Relaxed structures: Fm-3m Cu(111) on Pm-3m YbHg(111)

4 cells of Cu(111) on 1 of YbHg(111), with [01-1] along [10-1]; the film is strained by +1.9% and +1.9% in the plane and −1.2% along its normal. The learned potential PET-MAD placed the film on the substrate, for up to three pairs of terminations. DFT then relaxed up to 6 Å on each side of the interface, with the rest of the substrate held and the rest of the film rigid, and the same atoms of each slab alone.

The interface (24 Cu, 6 Hg and 6 Yb atoms), relaxed in r2SCAN+rVV10:
36
Lattice="5.1437 0 0 -2.5719 4.4546 0 0 0 38.4" pbc="T T F"
Yb 5.14 0 7.217
Hg -0.003 2.969 8.402
Yb 2.571 1.483 9.508
Hg -0.001 0.001 10.501
Yb 0 2.968 11.681
Hg 2.572 1.485 12.806
Yb 0 0 13.857
Hg 0.006 2.97 14.926
Yb 2.567 1.494 15.939
Hg -0.009 0.017 17.172
Yb -0.007 2.99 18.365
Hg 2.57 1.505 18.924
Cu 0.003 0.03 20.952
Cu -1.26 2.271 21.085
Cu 1.262 2.273 21.09
Cu 0.003 4.454 21.087
Cu 1.289 0.762 23.072
Cu 3.885 0.76 23.072
Cu 0.011 2.996 23.106
Cu 2.585 3.008 23.072
Cu 0.03 1.5 25.114
Cu 2.602 1.502 25.098
Cu -1.261 3.732 25.115
Cu 1.317 3.73 25.113
Cu 0.038 0.013 27.136
Cu 2.61 0.013 27.136
Cu -1.248 2.24 27.136
Cu 1.324 2.24 27.136
Cu 1.328 0.748 29.145
Cu 3.9 0.748 29.145
Cu 0.042 2.975 29.145
Cu 2.614 2.975 29.145
Cu 0.042 1.491 31.144
Cu 2.614 1.491 31.144
Cu -1.244 3.719 31.144
Cu 1.328 3.719 31.144

The slab of Pm-3m YbHg(111) alone (6 Hg and 6 Yb atoms), relaxed in r2SCAN+rVV10:
12
Lattice="5.1437 0 0 -2.5719 4.4546 0 0 0 25.6" pbc="T T F"
Yb 5.14 0 6.808
Hg -0.003 2.969 7.992
Yb 2.571 1.483 9.098
Hg -0.001 0.001 10.092
Yb 0 2.968 11.271
Hg 2.572 1.485 12.397
Yb 0 0 13.447
Hg 0.023 2.957 14.497
Yb 2.583 1.48 15.539
Hg -2.565 4.454 16.693
Yb 0.026 2.958 17.715
Hg 2.613 1.465 18.523

The strained slab of Fm-3m Cu(111) alone (24 Cu atoms), relaxed in r2SCAN+rVV10:
24
Lattice="5.1437 0 0 -2.5719 4.4546 0 0 0 23.04" pbc="T T F"
Cu -0.016 0.05 6.486
Cu 2.556 0.05 6.486
Cu -1.302 2.277 6.486
Cu 1.27 2.277 6.486
Cu 1.27 0.793 8.483
Cu 3.842 0.793 8.483
Cu -0.016 3.02 8.483
Cu 2.556 3.02 8.483
Cu 0.001 1.527 10.502
Cu 2.573 1.527 10.502
Cu -1.285 3.754 10.502
Cu 1.287 3.754 10.502
Cu 0.008 0.04 12.522
Cu 2.579 0.04 12.522
Cu -1.278 2.267 12.522
Cu 1.294 2.267 12.522
Cu 1.298 0.775 14.531
Cu 3.869 0.775 14.531
Cu 0.012 3.002 14.531
Cu 2.583 3.002 14.531
Cu 0.011 1.518 16.53
Cu 2.583 1.518 16.53
Cu -1.275 3.745 16.53
Cu 1.297 3.745 16.53

The interface (24 Cu, 6 Hg and 6 Yb atoms), relaxed in r2SCAN+rVV10:
36
Lattice="5.1437 0 0 -2.5719 4.4546 0 0 0 38.4" pbc="T T F"
Hg 0 2.971 7.299
Yb 2.572 1.486 8.235
Hg 5.141 0.001 9.345
Yb -0.002 2.97 10.491
Hg 2.569 1.488 11.485
Yb 0 0 12.671
Hg 0 2.97 13.721
Yb 2.567 1.48 14.86
Hg 2.556 4.452 15.764
Yb -0.015 2.958 16.966
Hg 2.546 1.469 18.284
Yb 2.545 4.441 18.804
Cu 1.222 2.171 20.78
Cu 3.798 2.167 20.811
Cu -0.061 4.396 20.804
Cu 2.504 4.386 21.287
Cu -0.045 2.897 22.876
Cu 1.285 0.696 23.022
Cu 3.761 0.697 23.039
Cu 2.524 2.839 23.027
Cu -0.03 1.409 25.013
Cu -1.308 3.622 25.008
Cu 1.248 3.622 25.014
Cu 2.537 1.401 25.062
Cu 1.261 2.138 27.052
Cu 3.833 2.138 27.052
Cu -0.025 4.365 27.052
Cu 2.547 4.365 27.052
Cu 1.265 0.645 29.061
Cu 3.837 0.645 29.061
Cu -0.021 2.873 29.061
Cu 2.551 2.873 29.061
Cu -0.021 1.389 31.059
Cu 2.551 1.389 31.059
Cu -1.307 3.616 31.059
Cu 1.265 3.616 31.059

The slab of Pm-3m YbHg(111) alone (6 Hg and 6 Yb atoms), relaxed in r2SCAN+rVV10:
12
Lattice="5.1437 0 0 -2.5719 4.4546 0 0 0 25.6" pbc="T T F"
Hg 0 2.971 6.804
Yb 2.572 1.486 7.74
Hg 5.141 0.001 8.85
Yb -0.002 2.97 9.996
Hg 2.569 1.488 10.99
Yb 0 0 12.176
Hg 0 2.97 13.226
Yb 2.566 1.488 14.252
Hg 5.126 0.011 15.386
Yb -0.009 2.976 16.4
Hg 2.582 1.481 17.495
Yb 0.002 0.001 18.534
